Relaxed point defects in CaZrO3 (Pnma)

Each is one defect in a periodic cell, named by the atoms that it adds and removes. Nearby atoms may have rearranged, and its site needn't be the most stable one. Unless it was free, the lattice is the bulk crystal's, which may come from another functional.

O in place of one Ca atom (Ca15O49Zr16, charge -2), loosely relaxed in r2SCAN:
80
Lattice="0 0 11.1569 -5.7707 -8.0132 5.5785 5.7707 -8.0132 5.5785" pbc="T T T"
Ca -0.336 -2.032 2.883
O 1.138 -3.585 3.897
O -1.72 -3.512 4.442
O -0.309 -6.014 4.966
Zr -0.025 -8.016 5.597
Zr -0.024 -4.012 5.595
Ca -2.646 -6.012 5.698
Ca 3.208 -6.014 5.681
O 0.216 -2.024 6.183
O -3.9 -7.868 6.452
O 1.677 -7.525 6.701
O 1.675 -4.507 6.702
O -1.204 -7.553 7.25
O 4.495 -7.615 7.156
O -1.202 -4.471 7.251
O -2.68 -10.027 7.773
O 3.082 -10.013 7.781
O -3.703 -6.014 8.243
Zr -2.965 -8.039 8.336
Ca 0.214 -6.015 8.315
Zr 2.827 -11.983 8.404
Ca -0.345 -10.026 8.446
Zr 2.887 -7.984 8.365
Zr 2.888 -4.045 8.364
Ca -0.345 -2.005 8.445
O 2.579 -6.016 9.006
O -2.593 -6.013 9.247
O 1.098 -11.553 9.426
O -4.546 -8.605 9.531
O 1.147 -8.484 9.482
O 1.146 -3.548 9.482
O -1.723 -11.579 10.021
O -1.697 -8.564 9.99
O 4.058 -8.482 10.023
O -1.699 -3.464 9.99
O -0.183 -14.028 10.543
O -0.274 -6.014 10.602
Ca -3.178 -10.04 11.075
Ca 2.549 -10.031 11.097
Zr -0.036 -8.042 11.135
Zr -0.036 -3.987 11.135
Zr 0.002 -16.007 11.206
Zr 0.001 -12.05 11.207
Ca 3.177 -6.011 11.25
Ca -2.542 -6.016 11.516
O 0.18 -10.006 11.776
O 0.179 -2.023 11.776
O 1.869 -12.173 12.03
O -4.051 -7.586 12.266
O 1.705 -7.561 12.256
O 1.704 -4.465 12.258
O -1.275 -12.429 12.736
O -1.196 -7.567 12.842
O 4.596 -7.609 12.835
O -1.196 -4.464 12.842
O -2.69 -10.031 13.358
O 3.09 -10.014 13.352
Zr 2.805 -12.002 13.914
Zr 2.879 -8.014 13.944
Ca 0.281 -6.017 13.867
Zr 2.879 -4.013 13.946
Ca -0.338 -9.995 14.041
Zr -2.945 -8.062 13.984
O -3.145 -6.016 14.521
O 2.644 -6.013 14.546
O -4.674 -8.492 15.004
O 1.225 -11.435 15.111
O 1.137 -8.441 15.053
O -1.715 -11.564 15.602
O -1.718 -8.521 15.598
O 4.047 -8.46 15.6
O -0.256 -14.028 16.331
Zr 0.009 -16.012 16.685
Zr 0.007 -12.044 16.685
Ca -3.222 -10.015 16.675
Ca 2.595 -9.998 16.655
O 0.217 -10.006 17.341
O 1.715 -12.462 17.847
O -1.175 -12.431 18.416
Ca 0.264 -14.027 19.398

O in place of one Ca atom (Ca15O49Zr16, charge -4), loosely relaxed in r2SCAN:
80
Lattice="0 0 11.1569 -5.7707 -8.0132 5.5785 5.7707 -8.0132 5.5785" pbc="T T T"
Ca -0.34 -1.998 2.908
O 1.129 -3.564 3.902
O -1.713 -3.476 4.41
O -0.337 -6.014 4.921
Zr -5.719 -7.996 5.65
Zr -0.038 -7.998 5.587
Zr -0.038 -4.032 5.589
Ca -2.744 -6.014 5.663
Ca 3.244 -6.015 5.667
O 0.18 -2.018 6.166
O -3.813 -7.998 6.346
O 1.698 -7.542 6.648
O 1.698 -4.488 6.648
O -1.194 -7.581 7.237
O 4.519 -7.634 7.175
O -1.195 -4.446 7.239
O 3.065 -10.012 7.737
O -4.025 -6.012 7.741
O -2.693 -9.999 7.89
Zr 2.861 -7.985 8.335
Zr -3.041 -7.712 8.349
Zr 2.86 -4.046 8.336
Zr -2.879 -11.978 8.397
Zr 2.805 -11.963 8.399
Ca -0.415 -9.946 8.447
Zr -3.042 -4.315 8.351
Ca -0.415 -2.079 8.446
Ca 0.033 -6.014 8.475
O 2.57 -6.016 8.971
O -2.234 -6.015 9.295
O 1.043 -11.567 9.368
O -4.561 -8.526 9.532
O 1.129 -8.462 9.47
O 1.123 -3.571 9.468
O 4.052 -8.469 10.005
O -1.713 -11.588 10.072
O -1.693 -8.491 10.055
O -1.698 -3.545 10.059
O -0.145 -14.027 10.559
O -0.023 -6.015 10.813
Ca -3.193 -9.993 11.005
Zr 0.054 -12.046 11.229
Ca 2.622 -9.987 11.21
Zr -0.032 -8.07 11.171
Ca 3.106 -6.01 11.24
Zr -0.03 -3.96 11.173
Ca -2.463 -6.012 11.473
O 0.195 -10.012 11.813
O 0.194 -2.018 11.811
O 1.959 -12.043 11.921
O -4.039 -7.569 12.241
O 1.769 -7.637 12.269
O 1.764 -4.395 12.272
O -1.253 -12.406 12.753
O -1.183 -7.576 12.877
O 4.604 -7.627 12.858
O -1.183 -4.455 12.879
O -2.707 -10.033 13.317
O 3.079 -10.042 13.469
Ca 0.314 -6.018 13.83
Zr -2.966 -8.08 13.977
Zr 2.892 -8.062 13.978
Ca -0.34 -10.029 14.066
O -3.172 -6.015 14.509
O 2.642 -6.013 14.559
O -4.724 -8.48 14.95
O 1.206 -11.517 15.108
O 1.126 -8.459 15.054
O -1.723 -11.576 15.585
O -1.714 -8.553 15.568
O 4.059 -8.457 15.652
O -0.322 -14.028 16.348
Ca 2.576 -10.051 16.585
Zr -0.003 -15.998 16.7
Zr -0.004 -12.057 16.697
Ca -3.149 -10.054 16.788
O 0.181 -10.011 17.323
O 1.73 -12.471 17.819
O -1.168 -12.417 18.435
Ca 0.261 -14.027 19.411

O in place of one Ca atom (Ca15O49Zr16, charge +1, atomic moments summing to 0.9 μB), loosely relaxed in r2SCAN:
80
Lattice="0 0 11.1569 -5.7707 -8.0132 5.5785 5.7707 -8.0132 5.5785" pbc="T T T"
Ca -0.33 -2.033 2.856
O 1.181 -3.561 3.909
O -1.696 -3.556 4.439
O -0.225 -5.996 4.987
Zr -5.735 -7.99 5.618
Zr 0 -7.968 5.592
Ca 3.166 -6.077 5.596
Ca -2.567 -6.03 5.647
Zr 0.019 -4.04 5.594
Zr 0.026 -0.16 5.577
O 0.25 -2.001 6.235
O -3.92 -7.713 6.567
O 1.689 -7.527 6.715
O 1.844 -4.412 6.66
O 4.492 -7.653 7.147
O -1.161 -7.603 7.265
O -1.108 -4.427 7.285
O -2.606 -10.045 7.831
O 3.06 -10.038 7.787
Zr -2.974 -7.965 8.383
Zr 2.874 -7.999 8.371
Ca 0.214 -6.053 8.35
Ca -0.323 -9.904 8.482
Zr 2.789 -3.968 8.47
Ca -0.357 -2.063 8.518
O -2.984 -6.003 8.969
O 2.612 -5.991 8.983
O 1.109 -11.563 9.448
O -4.576 -8.601 9.519
O 1.174 -8.468 9.518
O 1.151 -3.561 9.495
O -1.717 -8.484 10.032
O 4.082 -8.469 10.021
O -1.704 -3.545 10.036
O -1.714 -11.708 10.129
O -0.207 -14.025 10.593
O -0.218 -6.022 10.618
Ca -3.122 -10.094 11.047
Zr 0.123 -12.058 11.106
Ca 2.603 -10.04 11.091
Zr -0.032 -8.047 11.176
Ca -2.564 -6.014 11.249
Zr -0.03 -4.005 11.198
Ca 3.089 -6.022 11.263
O 0.174 -10.078 11.782
O 0.218 -2.013 11.759
O 1.882 -12.345 12.127
O -4.101 -7.493 12.238
O 1.69 -7.59 12.276
O 1.691 -4.469 12.3
O 4.566 -7.433 12.655
O -1.183 -7.563 12.848
O -1.2 -4.481 12.84
O -0.859 -12.729 13.312
O -2.578 -10.065 13.313
O 3.152 -10.004 13.338
Zr 2.818 -12.05 13.949
Zr -2.922 -8.027 13.938
Zr 2.903 -8.02 13.907
Ca 0.313 -6.024 13.859
O -0.149 -13.761 14.002
Ca -0.281 -9.92 14.049
O -3.16 -6.024 14.549
O 2.671 -6.022 14.508
O -4.623 -8.509 15.02
O 1.231 -11.399 15.122
O 1.205 -8.42 15.085
O -0.342 -13.831 15.326
O 4.115 -8.436 15.547
O -1.704 -8.444 15.592
O -1.74 -11.457 15.654
Ca 2.666 -9.944 16.634
Zr 0.006 -11.843 16.738
Ca -3.179 -9.923 16.737
O 0.255 -9.992 17.377
O 1.653 -12.547 17.828
O -1.192 -12.567 18.276
Ca 0.264 -14.043 19.414
Zr -2.875 -12.03 19.521
Zr 2.866 -12.039 19.506

O in place of one Ca atom (Ca15O49Zr16, charge -1, atomic moments summing to 0.9 μB), loosely relaxed in r2SCAN:
80
Lattice="0 0 11.1569 -5.7707 -8.0132 5.5785 5.7707 -8.0132 5.5785" pbc="T T T"
Ca -0.334 -2.07 2.878
O 1.153 -3.602 3.908
O -1.721 -3.542 4.45
O -0.278 -6.014 4.988
Zr -0.023 -8.022 5.61
Ca -2.59 -6.016 5.613
Zr -0.021 -4.005 5.61
Ca 3.189 -6.012 5.684
O 0.221 -2.023 6.201
O -3.909 -7.742 6.514
O 1.682 -7.528 6.715
O 1.681 -4.502 6.717
O 4.507 -7.603 7.158
O -1.214 -7.545 7.274
O -1.213 -4.481 7.275
O -2.669 -10.046 7.733
O 3.098 -10.011 7.787
Zr -2.981 -8.149 8.312
Ca 0.268 -6.015 8.284
Zr 2.837 -11.987 8.386
Zr 2.905 -7.981 8.373
Zr 2.906 -4.047 8.371
Ca -0.322 -10.039 8.463
Ca -0.319 -1.991 8.461
O -4.089 -6.01 8.565
O 2.592 -6.014 9.014
O -2.817 -6.016 9.129
O 1.133 -11.561 9.452
O -4.552 -8.654 9.523
O 1.161 -8.491 9.487
O 1.163 -3.54 9.488
O -1.711 -11.567 10.013
O -1.715 -8.537 9.99
O 4.061 -8.489 10.031
O -1.715 -3.493 9.99
O -0.208 -14.028 10.523
O -0.312 -6.015 10.547
Ca 2.549 -10.028 11.045
Ca -3.176 -10.05 11.09
Zr -5.759 -8.009 11.105
Zr -0.023 -8.033 11.127
Zr -0.022 -3.998 11.128
Zr -0.004 -15.994 11.2
Zr -0.006 -12.062 11.203
Ca 3.2 -6.016 11.249
Ca -2.525 -6.014 11.487
O 0.209 -10.017 11.768
O 0.207 -2.013 11.767
O 1.861 -12.304 12.094
O -4.038 -7.587 12.249
O 1.704 -7.547 12.26
O 1.706 -4.482 12.262
O -1.262 -12.442 12.739
O -1.182 -7.568 12.832
O 4.601 -7.594 12.826
O -1.182 -4.46 12.832
O 3.103 -9.997 13.311
O -2.673 -10.032 13.363
Zr 2.79 -11.894 13.892
Zr 2.881 -7.992 13.944
Ca 0.278 -6.016 13.882
Zr 2.882 -4.038 13.948
Ca -0.334 -9.96 14.034
Zr -2.934 -8.059 13.963
O -3.131 -6.016 14.487
O 2.658 -6.015 14.552
O -4.641 -8.48 15.026
O 1.22 -11.385 15.103
O 1.151 -8.424 15.064
O -1.71 -11.554 15.61
O -1.721 -8.488 15.606
O 4.058 -8.477 15.591
O -0.215 -14.027 16.293
Ca -3.223 -10.014 16.622
Zr 0.013 -12.032 16.683
Ca 2.595 -9.994 16.671
O 0.22 -10.004 17.359
O 1.733 -12.453 17.828
O -1.171 -12.448 18.403
Ca 0.276 -14.028 19.392

O in place of one Ca atom (Ca15O49Zr16, charge -3, atomic moments summing to 0.9 μB), loosely relaxed in r2SCAN:
80
Lattice="0 0 11.1569 -5.7707 -8.0132 5.5785 5.7707 -8.0132 5.5785" pbc="T T T"
Ca -0.342 -2.006 2.898
O 1.128 -3.576 3.89
O -1.722 -3.492 4.427
O -0.33 -6.014 4.943
Zr -5.751 -8.005 5.636
Zr -0.028 -8.008 5.587
Zr -0.028 -4.021 5.587
Ca -2.693 -6.014 5.691
Ca 3.23 -6.014 5.668
O 0.199 -2.02 6.167
O -3.86 -7.944 6.403
O 1.7 -7.543 6.657
O 1.698 -4.487 6.659
O -1.185 -7.585 7.245
O 4.517 -7.631 7.177
O -1.185 -4.442 7.246
O -2.683 -10.009 7.84
O 3.069 -10.014 7.76
O -3.875 -6.015 7.937
Zr 2.868 -7.985 8.346
Zr 2.868 -4.046 8.346
Zr -2.887 -11.997 8.378
Zr 2.813 -11.974 8.401
Ca -0.382 -9.983 8.432
Zr -2.989 -7.876 8.36
Ca 0.096 -6.014 8.41
Zr -2.989 -4.153 8.36
Ca -0.382 -2.045 8.433
O 2.563 -6.015 8.98
O -2.358 -6.015 9.286
O 1.065 -11.56 9.394
O -4.554 -8.568 9.535
O 1.131 -8.472 9.471
O 1.131 -3.559 9.47
O -1.697 -8.527 10.021
O 4.049 -8.472 10.015
O -1.698 -3.504 10.021
O -1.725 -11.593 10.053
O -0.152 -14.028 10.57
O -0.134 -6.015 10.721
Ca -3.192 -10.022 11.04
Zr 0.021 -12.038 11.215
Ca 2.589 -10.012 11.166
Zr -0.032 -8.059 11.156
Ca 3.134 -6.013 11.24
Zr -0.032 -3.97 11.156
Ca -2.505 -6.013 11.495
O 0.185 -10.007 11.797
O 0.185 -2.022 11.796
O 1.91 -12.099 11.981
O -4.048 -7.576 12.253
O 1.741 -7.605 12.257
O 1.738 -4.426 12.259
O -1.255 -12.412 12.754
O -1.19 -7.572 12.861
O 4.605 -7.622 12.851
O -1.19 -4.458 12.862
O -2.702 -10.03 13.337
O 3.088 -10.034 13.419
Ca 0.299 -6.016 13.847
Zr -2.958 -8.069 13.98
Zr 2.884 -8.044 13.956
Ca -0.342 -10.019 14.055
O -3.159 -6.015 14.522
O 2.646 -6.014 14.547
O -4.705 -8.484 14.974
O 1.126 -8.45 15.045
O 1.216 -11.474 15.112
O -1.722 -11.571 15.591
O -1.722 -8.535 15.585
O 4.045 -8.449 15.632
O -0.298 -14.028 16.337
Ca 2.579 -10.022 16.62
Zr 0.001 -16.004 16.692
Zr 0 -12.052 16.691
Ca -3.181 -10.032 16.743
O 0.199 -10.008 17.323
O 1.722 -12.465 17.831
O -1.167 -12.42 18.429
Ca 0.263 -14.027 19.417

O in place of one Zr atom (Ca16O49Zr15, charge +2, atomic moments summing to 1.6 μB), loosely relaxed in r2SCAN:
80
Lattice="0 0 11.1569 -5.7707 -8.0132 5.5785 5.7707 -8.0132 5.5785" pbc="T T T"
Ca -0.284 -1.955 2.972
O 1.155 -3.543 3.926
O -1.752 -3.478 4.446
O -0.21 -5.955 5.051
O 5.269 -7.593 5.549
Zr 0.025 -7.973 5.619
Zr -0.057 -3.952 5.591
Ca -2.602 -6.05 5.69
Ca 3.031 -5.816 5.661
O 0.147 -1.935 6.153
O -3.854 -7.632 6.745
O 1.797 -7.535 6.657
O 1.669 -4.33 6.722
O 4.669 -7.48 6.792
O -1.046 -7.562 7.35
O -1.227 -4.387 7.258
O 3.175 -10.007 7.73
O -2.589 -10.032 7.843
Ca 0.289 -5.87 8.25
Zr -2.899 -11.987 8.362
Zr 2.87 -12.005 8.366
Ca -0.305 -10.081 8.419
Zr 2.744 -8.07 8.396
Zr -2.833 -8 8.388
Ca -0.329 -2.063 8.469
O 2.682 -6.043 8.897
O -3.109 -5.987 8.997
O 1.05 -3.739 9.431
O 1.07 -11.714 9.491
O 1.214 -8.614 9.508
O -4.563 -8.431 9.511
O 4.134 -8.383 9.898
O -1.74 -11.727 10.115
O -1.661 -8.621 10.118
O -1.772 -3.588 10.105
O -0.427 -14.339 10.55
O -0.26 -6.099 10.513
Ca -3.235 -10.064 11.087
Zr -0.053 -4.135 11.127
Ca 2.72 -9.886 11.155
Zr -0.029 -8.025 11.152
Ca 3.211 -5.977 11.197
Ca -2.666 -5.904 11.223
Zr 0.006 -11.892 11.266
O 0.318 -10.038 11.844
O 0.51 -2.326 12.03
O 1.823 -7.626 12.179
O 1.651 -12.588 12.314
O -4.025 -7.47 12.274
O 1.623 -4.543 12.337
O -1.201 -12.516 12.844
O 4.609 -7.483 12.804
O -1.279 -4.621 12.812
O -1.043 -7.621 12.894
O -2.689 -9.976 13.39
O 3.137 -9.979 13.465
Ca 0.363 -14.112 13.793
Zr -2.798 -7.917 13.909
Zr 2.879 -7.936 13.9
Ca 0.281 -5.968 13.945
Zr -2.896 -11.989 14.005
Zr 2.835 -12.023 13.97
Ca -0.293 -9.902 14.115
O 2.646 -6 14.55
O -3.194 -6.019 14.594
O -4.428 -8.799 14.941
O 1.136 -11.501 15.055
O 1.212 -8.398 15.077
O 4.153 -8.574 15.604
O -1.665 -8.352 15.623
O -1.804 -11.49 15.678
O -0.222 -13.97 16.084
Ca 2.558 -10.004 16.64
Zr 0.046 -15.952 16.739
Zr -0.044 -11.98 16.707
Ca -3.205 -9.726 16.748
O 0.233 -9.981 17.318
O 1.651 -12.426 17.876
O -1.208 -12.463 18.39
Ca 0.292 -13.937 19.389

O in place of one Zr atom (Ca16O49Zr15, charge -2), loosely relaxed in r2SCAN:
80
Lattice="0 0 11.1569 -5.7707 -8.0132 5.5785 5.7707 -8.0132 5.5785" pbc="T T T"
Ca -0.283 -2.036 2.862
O 1.176 -3.606 3.914
O -1.719 -3.534 4.474
O -0.191 -6.009 5.04
Ca -2.577 -6.009 5.616
Ca 3.008 -6.015 5.565
Zr -0.017 -3.971 5.619
O 0.242 -1.994 6.212
O -3.673 -7.614 6.712
O 1.742 -7.597 6.652
O 1.719 -4.437 6.716
O 4.497 -7.226 7.105
O -1.211 -4.553 7.221
O -0.977 -7.685 7.391
O -2.634 -10.082 7.76
O 3.159 -9.983 7.793
Ca 0.306 -5.967 8.274
Zr 2.847 -12.023 8.374
Ca -0.303 -10.01 8.425
Zr -2.826 -8.015 8.397
Zr 2.831 -8.007 8.362
Zr -2.885 -4.016 8.364
Ca -0.354 -1.85 8.635
O -3.095 -6.034 9.023
O 2.629 -5.996 8.97
O 1.218 -8.514 9.437
O 1.152 -11.551 9.538
O -4.579 -8.533 9.469
O 1.115 -3.523 9.463
O 4.113 -8.426 9.952
O -1.747 -3.608 10.046
O -1.726 -11.71 10.067
O -1.634 -8.67 10.066
O -0.264 -6.061 10.493
O -0.481 -14.062 10.747
Ca -3.184 -10.098 11.047
Ca 2.609 -9.926 11.046
Zr -5.715 -8.003 11.149
Zr -0.013 -7.981 11.155
Ca 3.221 -6.077 11.24
Zr 0.025 -3.993 11.2
Zr -0.02 -11.912 11.262
Ca -2.554 -5.904 11.254
O -0.174 -15.119 11.724
O 0.275 -10.015 11.819
O 0.197 -2.179 11.86
O 1.79 -7.667 12.103
O -3.993 -7.498 12.167
O 1.678 -12.594 12.271
O 1.7 -4.636 12.288
O 4.606 -7.608 12.785
O -1.115 -7.504 12.807
O -1.202 -4.518 12.857
O -1.105 -12.346 12.963
O 3.104 -10.092 13.277
O -2.615 -10.008 13.307
Ca 0.378 -13.998 13.831
Zr 2.833 -8.07 13.944
Zr -2.9 -8.015 13.891
Ca 0.294 -6.008 13.918
Zr 2.892 -4.03 13.866
Zr -2.901 -11.971 14.024
Ca -0.335 -10.052 14.072
O 2.637 -6.052 14.475
O -3.169 -5.976 14.524
O -4.575 -8.378 14.85
O 1.133 -11.621 15.026
O 1.059 -8.435 14.987
O 3.895 -8.549 15.489
O -1.741 -8.396 15.615
O -1.757 -11.52 15.69
O -0.228 -14.024 16.093
Zr -0.015 -12.04 16.748
Ca 2.665 -10.016 16.692
Ca -3.533 -9.565 16.687
Zr -0.027 -8.048 16.746
O 0.271 -10.035 17.306
O 1.771 -12.359 17.803
O -1.111 -12.572 18.451
Ca 0.208 -14.303 19.678

O in place of one Zr atom (Ca16O49Zr15, charge -4), loosely relaxed in r2SCAN:
80
Lattice="0 0 11.1569 -5.7707 -8.0132 5.5785 5.7707 -8.0132 5.5785" pbc="T T T"
Ca -0.218 -2.141 2.779
O 1.201 -3.633 3.905
O -1.688 -3.621 4.473
O -0.207 -6.029 5.014
Ca 3.258 -6.2 5.522
Ca -2.566 -6.002 5.617
Zr 0.043 -4.011 5.624
Zr 0.004 -0.011 5.554
O 0.239 -2.034 6.242
O 1.689 -7.599 6.703
O -3.88 -7.486 6.733
O 1.782 -4.513 6.669
O 4.337 -7.615 6.891
O -1.169 -4.574 7.235
O -1.085 -7.678 7.314
O -2.723 -10.01 7.688
O 3.173 -10.018 7.891
O 5.038 -7.904 8.152
Ca 0.364 -6.082 8.223
Ca -0.311 -9.94 8.368
Zr -2.899 -8.005 8.382
Zr 2.952 -8.009 8.441
Zr -2.869 -4.004 8.352
Ca -0.367 -1.831 8.629
O -3.165 -6.002 8.979
O 2.684 -5.993 8.971
O 1.144 -8.44 9.426
O 1.15 -3.519 9.408
O 1.195 -11.455 9.451
O -4.521 -8.655 9.576
O -1.7 -11.402 9.938
O -1.716 -3.55 10.008
O -1.705 -8.494 10.054
O 3.876 -8.402 10.33
O -0.274 -6.025 10.435
O -0.31 -13.809 10.606
Ca 2.566 -10.11 11.047
Ca -3.193 -10.008 11.046
Zr -0.048 -11.949 11.078
Zr 0.015 -7.982 11.132
Zr 0.059 -4.021 11.121
Ca -2.549 -5.989 11.219
Ca 3.257 -6.049 11.233
O 0.281 -9.939 11.786
O 0.137 -2.177 11.764
O 1.762 -12.418 12.199
O -4.003 -7.547 12.175
O 1.692 -7.453 12.205
O 1.723 -4.575 12.259
O 4.635 -7.594 12.849
O -1.159 -7.455 12.771
O -1.158 -4.503 12.824
O -1.107 -12.336 12.862
O -2.585 -10.005 13.292
O 3.117 -10.044 13.272
Ca 0.394 -14.031 13.431
Zr -2.879 -8.021 13.885
Zr 2.842 -8.046 13.897
Ca 0.335 -6.021 13.885
Zr -2.893 -4.036 13.93
Zr -2.866 -11.988 13.968
Ca -0.303 -10.087 14.008
O -3.153 -5.989 14.524
O 2.693 -5.997 14.468
O -4.577 -8.395 14.829
O 1.018 -8.374 14.912
O 1.188 -11.548 15.007
O 3.839 -8.458 15.51
O -1.667 -11.572 15.597
O -1.775 -8.39 15.634
O -0.186 -14.047 16.099
Zr 0.043 -12.058 16.689
Ca -3.64 -9.438 16.69
Zr 0.011 -8.055 16.712
Ca 2.795 -9.973 16.778
O 0.312 -10.036 17.278
O 1.832 -12.389 17.757
O -1.104 -12.503 18.401
Zr -2.847 -12.003 19.431
Ca 0.238 -14.31 19.71

O in place of one Zr atom (Ca16O49Zr15, charge -6), loosely relaxed in r2SCAN:
80
Lattice="0 0 11.1569 -5.7707 -8.0132 5.5785 5.7707 -8.0132 5.5785" pbc="T T T"
Ca -0.094 -2.143 2.721
O 1.213 -3.696 3.902
O -1.678 -3.618 4.466
O -0.199 -6.02 4.979
Ca 3.134 -6.182 5.441
Ca -2.553 -6.087 5.599
Zr 0.03 -4.017 5.628
O 0.182 -2.038 6.177
O -3.871 -7.599 6.708
O 1.609 -7.589 6.697
O 1.784 -4.48 6.686
O 4.115 -7.233 6.953
O -1.173 -4.602 7.235
O -1.112 -7.659 7.278
O -2.696 -10.038 7.637
O 3.237 -9.982 7.904
Ca 0.403 -6.17 8.216
Zr -2.919 -4.07 8.341
Ca -0.26 -9.902 8.376
Zr -2.874 -8.037 8.398
Zr 3.154 -7.945 8.483
Ca -0.372 -1.795 8.568
O 5.22 -8.065 8.888
O -3.166 -6.048 8.995
O 2.645 -5.929 9.089
O 1.209 -11.43 9.447
O 1.143 -8.361 9.392
O 1.165 -3.448 9.402
O -4.234 -8.795 9.695
O -1.702 -11.446 9.953
O -1.589 -8.588 9.983
O -1.74 -3.564 9.987
O -0.303 -6.003 10.417
O -0.285 -13.823 10.572
O 3.603 -8.269 10.59
Zr 5.714 -8.052 10.917
Ca 2.566 -10.157 11.032
Zr -0.035 -11.975 11.082
Ca -3.126 -10.052 11.112
Zr 0.047 -7.968 11.087
Zr 0.041 -3.996 11.071
Ca -2.571 -5.98 11.238
Ca 3.237 -6.058 11.328
O 0.118 -2.14 11.698
O 0.308 -9.937 11.768
O 1.77 -12.479 12.167
O -4.043 -7.53 12.162
O 1.71 -4.502 12.233
O 1.581 -7.375 12.298
O -1.212 -7.438 12.71
O -1.144 -4.476 12.81
O -1.077 -12.268 12.875
O 4.657 -7.665 12.865
Ca 0.2 -14.358 13.119
O 3.082 -10.094 13.253
O -2.587 -9.991 13.337
Zr 2.864 -8.083 13.84
Zr -2.915 -7.999 13.843
Ca 0.337 -6.027 13.845
Zr -2.868 -4 13.926
Zr -2.845 -12.019 13.993
Ca -0.3 -10.084 13.982
O 2.726 -6.009 14.355
O -3.15 -5.957 14.503
O -4.588 -8.38 14.829
O 1.016 -8.387 14.903
O 1.204 -11.505 15.034
O 3.805 -8.489 15.486
O -1.663 -11.495 15.614
O -1.802 -8.333 15.619
O -0.215 -14.003 16.26
Ca -3.585 -9.525 16.626
Zr 0.04 -12.035 16.686
Zr 0.024 -8.053 16.699
Ca 2.786 -9.957 16.786
O 0.308 -10.023 17.293
O 1.851 -12.336 17.756
O -1.074 -12.471 18.435
Zr -2.831 -11.995 19.424
Ca 0.228 -14.3 19.613

O in place of one Zr atom (Ca16O49Zr15, charge +1, atomic moments summing to 0.9 μB), loosely relaxed in r2SCAN:
80
Lattice="0 0 11.1569 -5.7707 -8.0132 5.5785 5.7707 -8.0132 5.5785" pbc="T T T"
Ca -0.239 -1.937 2.854
O 1.148 -3.566 3.907
O -1.781 -3.498 4.497
O -0.201 -5.953 5.066
Zr 0.029 -7.98 5.615
Zr -0.057 -3.941 5.578
O 5.345 -7.502 5.696
Ca -2.589 -6.039 5.692
Ca 3.039 -5.78 5.685
O 0.17 -1.93 6.154
O 1.866 -7.587 6.585
O -3.829 -7.617 6.742
O 1.67 -4.303 6.73
O 4.708 -7.382 6.9
O -1.208 -4.385 7.271
O -1.016 -7.573 7.367
O -2.643 -10.054 7.828
O 3.168 -10.01 7.762
Ca 0.256 -5.841 8.333
Zr 2.869 -11.997 8.393
Ca -0.326 -10.092 8.413
Zr 2.749 -8.064 8.38
Zr -2.821 -8.004 8.396
Ca -0.3 -2.119 8.463
O 2.673 -6.034 8.868
O -3.1 -6.009 8.998
O 1.072 -11.682 9.505
O 1.203 -8.602 9.467
O -4.556 -8.437 9.501
O 1.077 -3.745 9.471
O 4.128 -8.37 9.898
O -1.748 -11.752 10.116
O -1.651 -8.67 10.084
O -1.794 -3.7 10.123
O -0.367 -14.3 10.631
O -0.272 -6.114 10.551
Ca -3.228 -10.084 11.071
Ca 2.68 -9.882 11.13
Zr -0.029 -8.012 11.13
Zr -5.714 -7.945 11.152
Ca 3.205 -6.028 11.174
Ca -2.609 -5.853 11.219
Zr 0.003 -11.891 11.273
Zr 0.008 -4.024 11.254
O 0.306 -10.043 11.85
O 0.283 -2.22 11.881
O 1.836 -7.696 12.123
O 1.651 -12.595 12.318
O -4.02 -7.432 12.258
O 1.679 -4.704 12.358
O 4.584 -7.458 12.762
O -1.201 -12.473 12.869
O -1.037 -7.627 12.885
O -1.249 -4.605 12.883
O -2.705 -9.956 13.379
O 3.134 -10.008 13.434
Ca 0.387 -14.043 13.846
Zr 2.854 -7.952 13.874
Zr -2.795 -7.889 13.901
Zr 2.858 -4.017 13.904
Zr -2.899 -11.972 14.031
Zr 2.851 -12.036 13.991
Ca 0.306 -6.006 13.959
Ca -0.321 -9.914 14.107
O -3.214 -6.005 14.606
O 2.702 -6.041 14.592
O -4.436 -8.765 14.846
O 1.127 -11.518 15.043
O 1.138 -8.358 15.006
O 4.074 -8.802 15.386
O -1.697 -8.325 15.644
O -1.79 -11.462 15.681
O -0.223 -13.959 16.093
Zr -0.045 -11.971 16.71
Ca 2.602 -10.051 16.676
Ca -3.384 -9.669 16.759
O 0.264 -9.977 17.312
O 1.671 -12.404 17.882
O -1.167 -12.442 18.416
Ca 0.279 -13.957 19.393
